Relaxed point defects in InAsSe (Pnma)

Each is one defect in a periodic cell, named by the atoms that it adds and removes. Nearby atoms may have rearranged, and its site needn't be the most stable one. Unless it was free, the lattice is the bulk crystal's, which may come from another functional.

One interstitial As atom (As17In16Se16, charge +2, atomic moments summing to 0.6 μB), loosely relaxed in r2SCAN+rVV10:
49
Lattice="7.4945 -7.7867 0 7.4945 7.7867 0 0 0 11.0139" pbc="T T T"
As 11.233 -2.734 0.655
As 11.426 0.968 0.673
As 4.042 -2.895 0.782
As 3.995 0.957 0.828
In 8.632 -2.863 0.944
In 1.402 1.032 0.868
In 8.957 4.807 0.878
In 8.819 0.916 0.986
Se 7.087 -0.918 1.634
Se 7.412 6.779 1.602
Se 7.228 -4.91 1.656
Se 7.333 2.94 1.715
As 12.19 -1.344 2.585
Se 10.16 -0.686 3.778
Se 3.22 2.907 3.751
Se 10.709 2.989 3.823
Se 3.198 -0.931 3.86
In 4.795 -2.868 4.572
In 4.801 0.976 4.613
In 12.2 1.011 4.586
In 4.969 4.654 4.559
As 7.333 -6.909 4.659
As 7.384 -2.916 4.671
As 7.399 0.976 4.772
As 7.555 4.775 4.829
As 7.239 -4.912 6.304
In 9.843 -4.871 6.354
As 7.258 -1.01 6.391
As 7.299 6.783 6.398
In 2.413 -0.93 6.508
As 7.371 2.863 6.49
In 9.957 2.947 6.503
In 9.849 -0.984 6.568
Se 11.485 -2.926 7.064
Se 4.015 -2.877 7.231
Se 11.494 0.943 7.207
Se 3.955 1.062 7.266
Se 8.082 -6.809 9.264
Se 8.047 -2.918 9.289
Se 8.074 0.959 9.328
Se 8.079 4.835 9.278
In 6.421 -0.956 9.933
In 6.482 -4.888 9.985
In 14.026 -0.987 10.001
As 11.398 -0.885 9.964
As 3.831 -0.951 10.126
In 6.537 2.914 10.116
As 11.386 2.988 10.106
As 3.93 2.897 10.198

One interstitial As atom (As17In16Se16, charge +4, atomic moments summing to 0.6 μB), relaxed in r2SCAN+rVV10:
49
Lattice="7.4945 -7.7867 0 7.4945 7.7867 0 0 0 11.0139" pbc="T T T"
As 6.584 4.863 0.574
As 11.3 -2.914 0.7
As 4.185 -2.906 0.751
In 1.295 0.953 0.812
As 3.938 0.96 0.79
In 8.779 1.028 0.798
As 11.415 0.983 0.79
In 8.63 -2.907 0.961
Se 7.171 -4.969 1.655
Se 7.17 -0.841 1.654
Se 7.564 3.105 1.993
Se 7.431 6.727 1.966
In 9.503 4.982 2.18
Se 10.686 -0.975 3.79
Se 3.183 2.919 3.792
Se 3.159 -1.035 4.046
Se 10.722 2.936 3.957
In 4.779 1.019 4.517
In 12.296 0.902 4.575
In 4.706 4.867 4.603
As 7.398 -6.802 4.715
As 7.417 -2.927 4.673
As 7.376 0.914 4.68
In 4.842 -2.93 4.762
As 7.316 4.859 4.786
As 7.334 2.869 6.332
As 7.296 -4.847 6.378
As 7.276 -1.002 6.36
In 9.864 -0.954 6.448
As 7.34 6.828 6.364
In 9.884 -4.883 6.456
In 9.929 2.931 6.591
In 2.439 -0.989 6.739
Se 11.448 -2.912 7.228
Se 4.05 1.01 7.184
Se 11.491 0.951 7.214
Se 4.012 -2.951 7.379
In 13.704 -0.899 8.888
In 6.182 2.812 8.863
Se 8.01 0.964 9.249
Se 8.023 -6.822 9.262
Se 7.959 -2.943 9.294
Se 7.916 4.833 9.514
In 6.391 -4.898 9.992
In 6.403 -0.965 9.974
As 11.311 -0.928 10.133
As 3.805 2.882 10.142
As 3.8 -0.98 10.162
As 11.281 2.949 10.176

One interstitial As atom (As17In16Se16, charge -2, atomic moments summing to 0.6 μB), loosely relaxed in r2SCAN+rVV10:
49
Lattice="7.4945 -7.7867 0 7.4945 7.7867 0 0 0 11.0139" pbc="T T T"
As 3.776 -2.967 0.725
As 11.274 -2.934 0.701
As 3.779 1.004 0.675
As 11.21 0.996 0.717
In 8.685 4.727 0.78
In 1.191 1.049 0.892
In 8.585 0.892 0.956
Se 6.917 -1.008 1.64
Se 6.994 2.908 1.596
Se 7.287 6.75 1.633
Se 6.972 -4.94 1.651
In 8.849 -2.918 2.077
As 12.117 -1.025 2.884
Se 9.899 -0.703 3.746
Se 3.417 -1.005 3.812
Se 11.008 2.848 3.761
Se 3.336 2.959 3.936
In 12.799 0.991 4.385
In 5.183 4.78 4.459
In 5.001 -2.95 4.553
In 4.931 0.997 4.568
As 7.882 -6.773 4.748
As 7.524 0.986 4.73
As 7.787 4.753 4.737
As 7.588 -2.974 4.833
As 7.557 6.767 6.327
In 10.026 -0.928 6.418
In 10.189 2.785 6.364
As 7.592 2.871 6.437
As 7.57 -4.947 6.475
In 2.639 -1.021 6.462
As 7.385 -0.946 6.456
In 10.172 -4.814 6.734
Se 11.79 -2.776 7.035
Se 11.844 0.881 7.003
Se 4.177 -3 7.177
Se 4.226 0.919 7.231
Se 7.841 -2.955 9.17
Se 7.763 4.833 9.24
Se 7.825 -6.857 9.297
Se 7.806 0.924 9.304
In 6.32 -4.827 10.046
In 6.304 -1.107 10.044
As 3.552 2.942 10.004
In 6.168 2.868 9.967
As 11.188 2.916 10.027
As 3.673 -1.001 10.088
As 11.122 -0.966 10.095
In 13.726 -0.987 10.103

One interstitial Se atom (As16In16Se17, charge +2), loosely relaxed in r2SCAN+rVV10:
49
Lattice="7.4945 -7.7867 0 7.4945 7.7867 0 0 0 11.0139" pbc="T T T"
As 11.185 -2.972 0.531
As 4.031 -2.91 0.795
As 3.96 0.967 0.773
As 11.351 1.131 0.822
In 1.357 1.029 0.883
In 8.749 0.97 0.95
In 8.55 -2.907 0.971
In 8.945 4.8 0.95
Se 13.298 -1.581 1.102
Se 7.136 -4.959 1.676
Se 7.104 -0.91 1.691
Se 7.238 2.971 1.705
Se 7.923 6.803 2.277
Se 10.671 -0.965 3.82
Se 10.673 2.935 3.815
Se 3.219 2.958 3.813
Se 3.246 -0.913 3.878
In 4.793 -2.917 4.539
In 4.818 1.041 4.603
In 12.219 0.985 4.612
As 7.388 -2.91 4.688
As 7.402 1.002 4.72
In 4.739 4.907 4.658
As 7.324 -6.762 4.78
As 7.336 4.813 4.802
As 7.249 -4.79 6.425
In 9.851 -4.837 6.441
As 7.227 -0.972 6.354
In 9.816 -0.941 6.432
As 7.349 6.815 6.371
In 2.474 -0.952 6.505
As 7.274 2.875 6.463
In 9.871 2.967 6.481
Se 4.021 -2.92 7.191
Se 11.406 0.98 7.239
Se 11.394 -2.868 7.264
Se 3.97 1.056 7.254
In 13.918 -1.087 9.094
Se 8.04 -6.843 9.349
Se 7.966 -2.956 9.323
Se 8.012 0.939 9.324
Se 8.17 4.781 9.329
In 6.365 -4.926 9.974
In 6.379 -0.968 9.984
As 3.883 2.822 10.013
As 3.79 -0.973 10.139
In 6.492 2.939 10.101
As 11.267 2.992 10.114
As 11.45 -0.853 10.197

One interstitial Se atom (As16In16Se17, charge +4), loosely relaxed in r2SCAN+rVV10:
49
Lattice="7.4945 -7.7867 0 7.4945 7.7867 0 0 0 11.0139" pbc="T T T"
As 10.962 -2.917 0.381
As 4.1 -2.893 0.849
In 1.321 0.894 0.835
As 3.986 0.916 0.771
As 11.485 1.028 0.764
Se 5.852 4.921 0.775
In 8.834 1.107 0.862
In 9.018 4.971 1.087
In 8.46 -2.877 1.606
Se 7.155 -5.093 1.808
Se 7.14 -0.679 1.797
Se 7.476 3.08 2.034
Se 7.225 6.764 2.001
Se 10.705 -1.033 3.789
Se 3.246 2.921 3.766
Se 3.166 -0.975 3.881
Se 10.62 2.863 3.901
In 4.75 -2.956 4.514
In 4.778 0.961 4.548
As 7.357 -2.941 4.639
In 12.216 0.936 4.608
In 4.764 4.849 4.649
As 7.325 -6.848 4.714
As 7.368 0.937 4.773
As 7.363 4.835 4.792
As 7.293 -4.845 6.329
In 9.888 -4.89 6.392
As 7.249 -1.061 6.367
In 9.837 -1.005 6.422
As 7.349 2.888 6.412
As 7.372 6.81 6.374
In 2.494 -1.005 6.565
In 9.95 2.952 6.585
Se 4.106 -2.938 7.209
Se 11.423 -2.927 7.247
Se 11.422 0.907 7.281
Se 4.007 1.022 7.256
In 13.975 -1.025 9.005
In 6.459 2.943 9.064
Se 8.076 -6.759 9.292
Se 8.119 0.939 9.305
Se 8.274 4.855 9.405
Se 8.249 -2.915 9.685
As 11.453 -0.776 10.017
As 3.902 2.726 9.972
In 6.521 -4.816 10.108
As 3.946 -1.025 10.141
In 6.547 -0.979 10.101
As 11.41 3.019 10.164

One interstitial Se atom (As16In16Se17, charge -2), loosely relaxed in r2SCAN+rVV10:
49
Lattice="7.4945 -7.7867 0 7.4945 7.7867 0 0 0 11.0139" pbc="T T T"
As 10.612 -2.935 0.115
As 11.519 0.913 0.748
As 4.028 1.027 0.678
As 4.045 -2.898 0.874
In 8.936 0.808 0.919
In 1.443 1.129 0.931
In 8.955 4.885 0.977
Se 5.071 4.807 1.477
Se 7.161 -4.903 1.691
Se 7.114 -0.905 1.676
Se 7.561 2.822 1.778
Se 7.499 6.919 1.768
In 8.902 -2.884 2.367
Se 3.238 -0.992 3.775
Se 10.768 2.909 3.769
Se 10.69 -0.878 3.879
Se 3.156 2.81 3.916
In 4.816 4.848 4.17
In 4.787 -2.924 4.602
In 4.855 0.928 4.551
In 12.375 0.994 4.609
As 7.473 -6.808 4.725
As 7.447 0.96 4.691
As 7.405 4.868 4.689
As 7.382 -2.931 4.875
In 2.373 -0.951 6.397
As 7.269 2.923 6.35
In 9.859 2.936 6.37
As 7.268 6.782 6.373
As 7.374 -4.937 6.486
In 9.967 -0.967 6.507
As 7.351 -0.92 6.46
In 9.996 -4.869 6.569
Se 11.595 -2.898 7.088
Se 3.913 -2.916 7.192
Se 4.054 0.886 7.182
Se 11.479 1.071 7.19
Se 7.989 -2.928 9.099
Se 7.964 -6.849 9.352
Se 7.981 1.02 9.359
Se 8.021 4.866 9.42
As 3.871 2.719 9.797
As 11.349 -0.79 9.873
In 6.518 -4.793 10.105
In 6.527 -1.044 10.074
As 3.897 -1.02 10.162
As 11.389 2.946 10.209
In 13.912 -1.03 10.294
In 6.421 2.982 10.33

One interstitial Se atom (As16In16Se17, charge +1, atomic moments summing to 0.6 μB), loosely relaxed in r2SCAN+rVV10:
49
Lattice="7.4945 -7.7867 0 7.4945 7.7867 0 0 0 11.0139" pbc="T T T"
As 11.204 -2.888 0.642
As 4.038 -2.972 0.705
As 3.96 1.01 0.727
As 11.306 1.005 0.704
In 8.597 -2.925 0.927
In 8.71 0.963 0.904
In 1.37 1.079 0.91
In 8.964 4.718 0.888
Se 7.094 -4.949 1.628
Se 13.486 -1.309 1.6
Se 7.076 -0.944 1.631
Se 7.194 2.97 1.662
Se 8.232 6.763 2.375
Se 10.619 -0.958 3.835
Se 3.403 -0.921 3.811
Se 3.227 2.934 3.787
Se 10.706 2.942 3.804
In 12.259 0.958 4.534
In 4.849 -2.956 4.559
In 4.863 1.076 4.628
In 4.758 4.919 4.553
As 7.368 -6.782 4.725
As 7.433 -2.927 4.704
As 7.444 1.007 4.728
As 7.36 4.841 4.776
As 7.266 -4.851 6.402
In 9.869 -4.845 6.427
In 2.438 -0.952 6.399
As 7.264 -0.974 6.363
As 7.321 2.909 6.439
As 7.324 6.831 6.378
In 9.857 -0.953 6.474
In 9.922 2.95 6.451
Se 4.005 -2.888 7.177
Se 11.446 -2.904 7.191
Se 3.96 1.019 7.223
Se 11.473 0.977 7.177
Se 7.919 -2.963 9.266
Se 7.927 0.991 9.263
Se 7.961 -6.958 9.399
Se 8.001 4.909 9.363
In 6.366 -4.952 9.933
In 13.719 -1.048 9.923
In 6.361 -0.975 9.953
As 11.1 -0.933 10.004
As 11.267 2.921 10.026
As 3.775 -0.965 10.113
As 3.815 2.927 10.061
In 6.414 2.958 10.058

One interstitial Se atom (As16In16Se17, charge -1, atomic moments summing to 0.6 μB), loosely relaxed in r2SCAN+rVV10:
49
Lattice="7.4945 -7.7867 0 7.4945 7.7867 0 0 0 11.0139" pbc="T T T"
As 10.643 -2.924 0.201
As 11.527 0.928 0.74
As 4.034 1.016 0.708
As 4.046 -2.909 0.866
In 8.947 0.85 0.891
In 1.451 1.101 0.916
In 8.953 4.88 0.963
Se 5.113 4.845 1.505
Se 7.172 -4.922 1.709
Se 7.154 -0.891 1.696
Se 7.549 2.826 1.776
Se 7.508 6.917 1.771
In 8.806 -2.899 2.321
Se 3.236 -0.989 3.796
Se 10.644 -0.92 3.849
Se 10.775 2.898 3.766
Se 3.122 2.842 3.883
In 4.826 4.848 4.206
In 4.843 0.951 4.521
In 4.789 -2.928 4.578
In 12.353 0.966 4.569
As 7.453 -6.837 4.732
As 7.441 0.983 4.682
As 7.42 4.872 4.714
As 7.379 -2.932 4.858
In 2.401 -0.965 6.438
As 7.334 -0.916 6.429
As 7.286 2.922 6.366
In 9.878 2.924 6.381
As 7.292 6.781 6.401
As 7.354 -4.933 6.466
In 9.974 -4.861 6.545
In 9.942 -0.982 6.483
Se 11.571 -2.901 7.095
Se 3.959 -2.934 7.181
Se 4.063 0.925 7.166
Se 11.487 1.024 7.164
Se 8.055 -2.921 9.153
Se 7.961 1.023 9.35
Se 7.962 -6.851 9.356
Se 8.006 4.862 9.416
As 11.326 -0.799 9.887
As 3.827 2.746 9.851
In 6.538 -4.773 10.095
In 6.54 -1.055 10.073
As 3.913 -1.015 10.167
As 11.412 2.96 10.189
In 13.906 -1.028 10.295
In 6.404 2.984 10.326

In in place of one As atom (As15In17Se16, charge +2), relaxed in r2SCAN+rVV10:
48
Lattice="7.4945 -7.7867 0 7.4945 7.7867 0 0 0 11.0139" pbc="T T T"
As 11.148 0.975 0.585
As 3.847 0.96 0.794
As 11.327 -2.975 0.89
As 3.843 -2.868 0.866
In 1.271 0.988 0.885
In 8.571 0.983 1.026
In 8.728 -2.852 1.087
In 8.735 4.803 1.087
Se 7.137 -4.941 1.77
Se 7.039 -0.983 1.752
Se 7.042 2.954 1.765
Se 7.133 6.923 1.797
In 12.619 0.916 2.836
Se 3.311 -0.968 3.768
Se 11.023 -0.995 3.751
Se 3.309 2.852 3.777
Se 11.089 2.882 3.755
In 4.964 4.739 4.529
In 4.984 -2.827 4.559
In 4.923 0.949 4.613
As 7.552 0.966 4.616
As 7.576 4.729 4.637
As 7.593 -2.785 4.655
In 14.03 0.988 5.846
In 2.446 -0.986 6.348
As 7.587 -0.87 6.317
As 7.58 2.814 6.302
In 10.214 2.825 6.336
In 9.969 -4.871 6.371
In 10.226 -0.893 6.351
As 7.421 -4.381 6.531
As 7.39 6.322 6.509
Se 11.622 -2.965 7.138
Se 4.101 -2.885 7.144
Se 3.998 0.953 7.188
Se 11.747 0.98 7.376
Se 7.819 -6.818 9.3
Se 7.893 0.986 9.391
Se 7.96 -2.921 9.466
Se 7.945 4.879 9.478
In 6.326 -4.833 10.124
As 11.203 -1.1 10.136
As 3.707 -0.985 10.147
In 6.312 -0.986 10.074
In 13.803 -0.993 10.136
In 6.299 2.937 10.085
As 11.216 3.041 10.118
As 3.699 2.934 10.163

In in place of one As atom (As15In17Se16, charge -2), relaxed in r2SCAN+rVV10:
48
Lattice="7.4945 -7.7867 0 7.4945 7.7867 0 0 0 11.0139" pbc="T T T"
As 3.647 -2.949 0.805
As 11.127 -2.918 0.802
As 3.626 0.97 0.84
As 11.153 0.966 0.779
In 8.519 -2.924 0.903
In 8.547 0.976 0.884
In 8.535 4.866 0.955
Se 6.942 -4.856 1.613
Se 6.958 6.816 1.634
Se 6.988 -0.951 1.721
Se 6.962 2.897 1.704
In 1.286 0.99 2.175
Se 10.846 -1.056 3.743
Se 3.6 -1.042 3.793
Se 3.598 2.939 3.797
Se 10.838 2.964 3.758
In 12.525 0.957 4.234
In 5.134 -3.057 4.496
In 5.117 0.95 4.531
In 5.133 4.96 4.475
As 7.73 -2.896 4.628
As 7.711 0.967 4.635
As 7.726 4.818 4.613
In 7.761 -6.809 4.773
As 7.578 -0.969 6.275
As 7.565 2.898 6.274
In 10.243 -4.817 6.432
As 7.679 -4.656 6.411
In 2.727 -1.041 6.42
In 10.184 -0.966 6.399
In 10.171 2.896 6.416
As 7.653 6.582 6.378
Se 4.329 -2.982 7.148
Se 11.844 -2.863 7.138
Se 11.742 0.97 7.11
Se 4.267 0.959 7.152
Se 7.741 -6.829 9.098
Se 7.661 -2.86 9.335
Se 7.625 0.964 9.334
Se 7.718 4.801 9.373
In 6.243 -4.978 10.027
In 13.751 -0.891 10.045
As 11.107 -0.98 10.123
In 6.067 2.929 10.124
As 11.096 2.911 10.117
In 6.051 -0.976 10.155
As 3.446 -0.949 10.193
As 3.456 2.896 10.179

In in place of one As atom (As15In17Se16, charge +1, atomic moments summing to 0.6 μB), loosely relaxed in r2SCAN+rVV10:
48
Lattice="7.4945 -7.7867 0 7.4945 7.7867 0 0 0 11.0139" pbc="T T T"
As 11.224 0.976 0.692
As 3.855 0.962 0.802
As 11.339 -2.967 0.885
As 3.854 -2.883 0.852
In 1.272 0.988 0.91
In 8.624 0.987 1.022
In 8.739 -2.864 1.074
In 8.747 4.824 1.064
Se 7.072 -0.97 1.744
Se 7.158 -4.907 1.753
Se 7.074 2.947 1.753
Se 7.178 6.876 1.789
In 12.581 0.923 3.1
Se 10.863 -1.061 3.713
Se 10.896 2.95 3.718
Se 3.318 -0.951 3.774
Se 3.318 2.853 3.782
In 4.945 -2.873 4.529
In 4.934 4.783 4.528
In 4.929 0.955 4.613
As 7.545 0.963 4.639
As 7.559 -2.816 4.666
As 7.548 4.741 4.666
In 6.556 -6.802 5.625
As 7.551 -0.898 6.321
In 10.19 -0.892 6.329
As 7.545 2.819 6.323
In 10.183 2.828 6.323
In 9.965 -4.863 6.373
In 2.46 -0.989 6.36
As 7.412 -4.446 6.529
As 7.399 6.381 6.506
Se 4.101 -2.899 7.138
Se 11.602 -2.947 7.146
Se 4.004 0.962 7.188
Se 11.775 0.977 7.259
Se 7.863 -6.822 9.32
Se 7.917 0.985 9.393
Se 7.98 -2.899 9.452
Se 7.948 4.861 9.453
In 6.362 -4.832 10.112
As 3.721 -0.981 10.147
In 6.327 -0.979 10.08
In 6.312 2.928 10.094
As 11.248 2.992 10.145
As 11.24 -1.055 10.174
In 13.84 -0.992 10.154
As 3.714 2.933 10.165

In in place of one As atom (As15In17Se16, charge -1, atomic moments summing to 0.6 μB), relaxed in r2SCAN+rVV10:
48
Lattice="7.4945 -7.7867 0 7.4945 7.7867 0 0 0 11.0139" pbc="T T T"
As 3.692 -2.943 0.814
As 11.186 -2.921 0.817
As 3.693 0.962 0.834
As 11.187 0.969 0.818
In 8.583 -2.901 0.92
In 8.576 0.971 0.901
In 8.583 4.838 0.921
Se 7.008 -4.844 1.666
Se 6.997 -0.961 1.696
Se 6.99 2.902 1.697
Se 7.017 6.783 1.692
In 1.283 0.973 1.964
Se 10.788 -1.09 3.739
Se 3.519 -0.997 3.796
Se 3.527 2.915 3.799
Se 10.783 3.013 3.753
In 12.401 0.965 4.144
In 5.075 -3.009 4.5
In 5.083 0.957 4.542
In 5.081 4.934 4.481
As 7.68 -2.852 4.629
As 7.681 0.966 4.641
As 7.683 4.779 4.617
In 7.596 -6.824 4.793
As 7.555 -0.947 6.297
As 7.546 2.879 6.294
In 10.211 -4.817 6.438
As 7.644 -4.639 6.364
In 2.702 -1.02 6.44
In 10.164 -0.956 6.418
In 10.157 2.898 6.432
As 7.629 6.56 6.352
Se 11.804 -2.867 7.148
Se 11.764 0.974 7.062
Se 4.302 -2.964 7.156
Se 4.238 0.973 7.17
Se 7.817 -6.839 9.166
Se 7.733 -2.884 9.342
Se 7.688 0.963 9.333
Se 7.721 4.807 9.359
In 6.297 -4.986 10.044
In 6.107 -0.989 10.11
In 13.782 -0.883 10.065
In 6.103 2.905 10.114
As 11.155 2.9 10.145
As 3.495 -0.956 10.184
As 11.153 -0.967 10.156
As 3.493 2.895 10.184

In in place of one As atom (As15In17Se16, charge -3, atomic moments summing to 0.5 μB), relaxed in r2SCAN+rVV10:
48
Lattice="7.4945 -7.7867 0 7.4945 7.7867 0 0 0 11.0139" pbc="T T T"
As 3.629 -2.957 0.812
As 11.132 -2.914 0.812
As 11.138 0.958 0.77
As 3.615 0.961 0.852
In 8.525 0.972 0.931
In 8.511 -2.927 0.969
In 8.517 4.86 0.975
Se 6.913 -4.869 1.632
Se 6.926 6.804 1.626
Se 6.935 -0.95 1.742
Se 6.926 2.905 1.716
In 1.276 0.967 2.197
Se 10.809 -1.03 3.732
Se 3.495 -1.083 3.818
Se 3.498 2.924 3.795
Se 10.823 2.93 3.761
In 12.538 0.944 4.194
In 5.162 4.938 4.314
In 5.129 -3.057 4.448
In 5.12 0.924 4.409
As 7.748 -2.877 4.632
As 7.759 0.989 4.64
As 7.798 4.827 4.656
In 7.772 -6.812 4.804
As 7.599 -0.958 6.267
As 7.603 2.88 6.289
In 10.265 -4.796 6.43
As 7.681 -4.641 6.409
In 10.218 -0.937 6.384
In 10.205 2.926 6.427
As 7.662 6.58 6.4
In 2.748 -1.007 6.469
Se 4.384 -2.948 7.14
Se 11.888 -2.844 7.076
Se 4.331 0.996 7.118
Se 11.797 0.994 7.099
Se 7.738 -6.828 9.119
Se 7.665 -2.865 9.373
Se 7.622 0.954 9.358
Se 7.717 4.792 9.381
In 6.233 -4.978 10.042
In 13.737 -0.902 10.031
As 11.097 -0.993 10.11
In 6.058 2.92 10.123
As 11.084 2.908 10.113
As 3.434 -0.957 10.199
In 6.04 -0.984 10.16
As 3.449 2.89 10.192

In in place of one Se atom (As16In17Se15, charge +1), relaxed in r2SCAN+rVV10:
48
Lattice="7.4945 -7.7867 0 7.4945 7.7867 0 0 0 11.0139" pbc="T T T"
As 3.579 -2.986 0.804
In 8.465 -2.954 0.847
As 11.062 -2.874 0.804
As 10.982 0.976 0.83
In 8.476 4.913 0.839
As 3.654 0.964 0.875
In 8.404 1.003 0.87
Se 6.899 -0.996 1.611
Se 6.869 2.995 1.63
Se 6.938 -4.88 1.741
Se 6.959 6.847 1.733
In 1.229 0.987 2.028
Se 3.583 -1.002 3.703
Se 3.582 2.928 3.703
Se 10.959 -1.02 3.81
Se 10.96 2.923 3.806
In 5.157 0.965 4.445
In 5.119 -2.986 4.531
In 12.517 0.952 4.47
As 7.713 -2.891 4.643
In 5.118 4.907 4.568
As 7.645 -6.81 4.672
As 7.747 0.974 4.679
As 7.713 4.839 4.662
As 7.643 -4.859 6.297
In 10.248 -4.848 6.268
In 2.774 -1.011 6.271
As 7.582 -0.975 6.349
As 7.667 6.842 6.336
As 7.59 2.915 6.357
In 10.184 -0.974 6.487
In 10.198 2.912 6.483
Se 4.286 0.976 7.085
Se 11.823 0.964 7.131
Se 4.297 -2.913 7.167
Se 11.761 -2.94 7.183
In 1.47 0.944 8.919
Se 7.533 -3.192 9.308
Se 7.588 0.993 9.254
Se 7.533 5.14 9.299
In 6.098 -1.058 10
In 6.075 3.028 10.002
As 10.985 2.893 10.141
In 6.117 -5.346 10.167
As 3.474 -0.986 10.216
As 10.973 -0.946 10.151
In 13.602 -0.492 10.174
As 3.453 2.903 10.223

In in place of one Se atom (As16In17Se15, charge +3), relaxed in r2SCAN+rVV10:
48
Lattice="7.4945 -7.7867 0 7.4945 7.7867 0 0 0 11.0139" pbc="T T T"
As 3.69 -2.909 0.798
As 11.182 -2.93 0.804
As 3.787 0.969 0.836
In 8.591 -2.895 0.901
As 11.099 0.982 0.886
In 8.595 4.853 0.868
In 8.501 0.993 1.021
Se 7.071 -4.889 1.72
Se 6.979 -1.017 1.715
Se 6.97 2.998 1.72
Se 7.067 6.837 1.716
In 1.371 0.967 1.867
Se 3.525 -0.971 3.806
Se 10.95 -1.02 3.774
Se 3.548 2.908 3.786
Se 10.952 2.954 3.77
In 12.501 0.965 4.399
As 7.659 -6.826 4.535
In 5.158 0.964 4.477
In 5.073 -2.948 4.552
In 5.073 4.894 4.563
As 7.671 -2.88 4.665
As 7.748 0.973 4.669
As 7.667 4.826 4.69
As 7.755 -4.958 6.215
As 7.746 6.901 6.243
In 10.155 -1.066 6.41
As 7.566 -0.957 6.36
In 2.853 -0.93 6.448
In 2.857 2.88 6.414
As 7.57 2.888 6.369
In 10.163 3.015 6.409
Se 11.724 0.975 7.059
Se 4.317 -2.935 7.208
Se 11.795 -2.899 7.213
Se 4.424 0.983 7.183
In 6.78 -6.803 8.128
Se 7.701 -3.022 9.317
Se 7.678 4.957 9.298
Se 7.752 0.969 9.365
In 6.156 -0.99 10.059
In 6.135 2.916 10.059
As 3.535 -0.941 10.164
As 10.977 -0.92 10.192
As 3.509 2.888 10.177
As 11.011 2.885 10.187
In 6.123 -4.874 10.274
In 13.577 -1.012 10.282

In in place of one Se atom (As16In17Se15, charge -1), relaxed in r2SCAN+rVV10:
48
Lattice="7.4945 -7.7867 0 7.4945 7.7867 0 0 0 11.0139" pbc="T T T"
In 8.56 -3.039 0.797
As 3.696 -2.944 0.806
As 11.161 -2.936 0.832
As 11.144 1.032 0.85
In 1.108 0.769 0.927
As 3.769 0.931 0.865
In 8.562 0.97 0.952
In 8.57 4.912 0.966
Se 7.017 -4.998 1.493
Se 7.072 -1.05 1.68
Se 6.997 2.938 1.709
Se 7.002 6.741 2.033
Se 3.476 -0.978 3.749
Se 10.92 -0.969 3.829
Se 10.899 2.914 3.84
Se 3.456 2.956 3.771
In 5.061 1.004 4.426
In 5.027 -2.949 4.526
As 7.618 -2.887 4.599
In 12.509 0.978 4.57
In 5.017 4.899 4.603
As 7.626 -6.749 4.691
As 7.654 1.008 4.657
As 7.607 4.877 4.746
As 7.468 -0.963 6.283
In 2.698 -0.94 6.348
In 10.135 -4.868 6.394
As 7.535 -4.812 6.36
As 7.492 2.905 6.385
As 7.595 6.944 6.419
In 10.06 -0.974 6.456
In 10.091 2.93 6.492
Se 4.297 1.004 7.078
Se 4.203 -2.904 7.169
Se 11.65 -2.901 7.219
Se 11.663 0.962 7.197
In 1.041 0.902 8.883
Se 7.718 -3.008 9.238
Se 7.765 0.974 9.328
Se 7.653 5.061 9.409
In 6.133 -5.244 9.743
In 6.24 -1.03 10.075
In 6.215 2.967 10.055
As 3.638 -0.969 10.18
As 11.113 -0.957 10.219
As 3.603 2.865 10.2
As 11.002 2.948 10.165
In 13.744 -0.576 10.359

In in place of one Se atom (As16In17Se15, charge -3), loosely relaxed in r2SCAN+rVV10:
48
Lattice="7.4945 -7.7867 0 7.4945 7.7867 0 0 0 11.0139" pbc="T T T"
In 1.192 0.919 0.729
As 11.312 0.962 0.81
In 8.639 -3.055 0.907
As 3.766 -2.938 0.892
As 11.246 -2.931 0.874
In 8.734 0.953 0.869
In 8.633 4.947 0.868
As 3.878 0.975 1.005
Se 7.053 -4.949 1.642
Se 7.213 -1.003 1.726
Se 7.172 2.895 1.653
Se 7.036 6.828 1.67
Se 10.845 -0.889 3.818
Se 3.277 2.917 3.803
Se 10.904 2.982 3.857
Se 3.253 -0.97 3.982
In 4.937 0.954 4.397
In 4.898 4.88 4.408
As 7.481 4.83 4.456
As 7.554 0.975 4.588
In 12.474 1.027 4.603
As 7.573 -6.871 4.703
As 7.499 -2.879 4.707
In 4.916 -2.823 4.724
As 7.375 2.935 6.202
As 7.379 6.652 6.191
As 7.425 -0.934 6.301
In 10.019 -0.936 6.448
In 10.123 -4.875 6.475
In 9.967 3.014 6.453
As 7.533 -5.071 6.55
In 2.415 -0.737 6.889
Se 11.654 -2.856 7.114
Se 4.394 1.075 7.083
Se 11.553 1.054 7.207
Se 4.01 -2.83 7.319
In 0.89 0.853 8.888
Se 7.867 -2.918 9.308
Se 7.867 0.946 9.289
Se 7.84 4.801 9.294
In 6.348 -5.135 9.847
In 13.731 -0.764 9.804
In 6.336 -1.01 10.148
In 6.307 2.891 10.07
As 11.096 -1.043 10.211
As 11.198 2.959 10.193
As 3.749 -0.919 10.312
As 3.721 2.854 10.283

In in place of one Se atom (As16In17Se15, charge +2, atomic moments summing to 0.6 μB), relaxed in r2SCAN+rVV10:
48
Lattice="7.4945 -7.7867 0 7.4945 7.7867 0 0 0 11.0139" pbc="T T T"
As 3.553 -2.983 0.778
In 8.451 -2.936 0.837
As 11.052 -2.871 0.775
As 10.957 0.978 0.845
In 8.442 4.899 0.826
As 3.674 0.97 0.91
In 8.368 1.003 0.887
Se 6.875 -1.006 1.606
Se 6.839 2.996 1.617
Se 6.978 -4.9 1.716
Se 6.98 6.873 1.699
In 1.27 0.983 2.082
Se 3.579 -1.005 3.716
Se 3.585 2.932 3.719
Se 10.987 -1.02 3.785
Se 10.974 2.928 3.791
In 5.146 0.964 4.473
In 12.528 0.958 4.469
In 5.122 -2.984 4.55
In 5.13 4.907 4.579
As 7.651 -6.811 4.686
As 7.716 -2.898 4.658
As 7.735 0.977 4.672
As 7.725 4.844 4.68
As 7.644 -4.872 6.314
In 10.249 -4.831 6.277
In 2.767 -1.019 6.275
As 7.59 -0.97 6.347
As 7.659 6.848 6.35
In 10.191 -0.97 6.444
As 7.593 2.91 6.358
In 10.2 2.907 6.46
Se 4.255 0.978 7.123
Se 11.826 0.963 7.121
Se 4.283 -2.917 7.183
Se 11.759 -2.927 7.192
In 1.486 0.937 8.955
Se 7.604 0.984 9.247
Se 7.533 -3.171 9.285
Se 7.532 5.115 9.272
In 6.091 -1.048 9.972
In 6.068 3.005 9.959
In 6.151 -5.313 10.144
In 13.617 -0.541 10.138
As 3.469 -0.951 10.242
As 10.964 -0.912 10.157
As 3.445 2.876 10.238
As 10.989 2.866 10.159
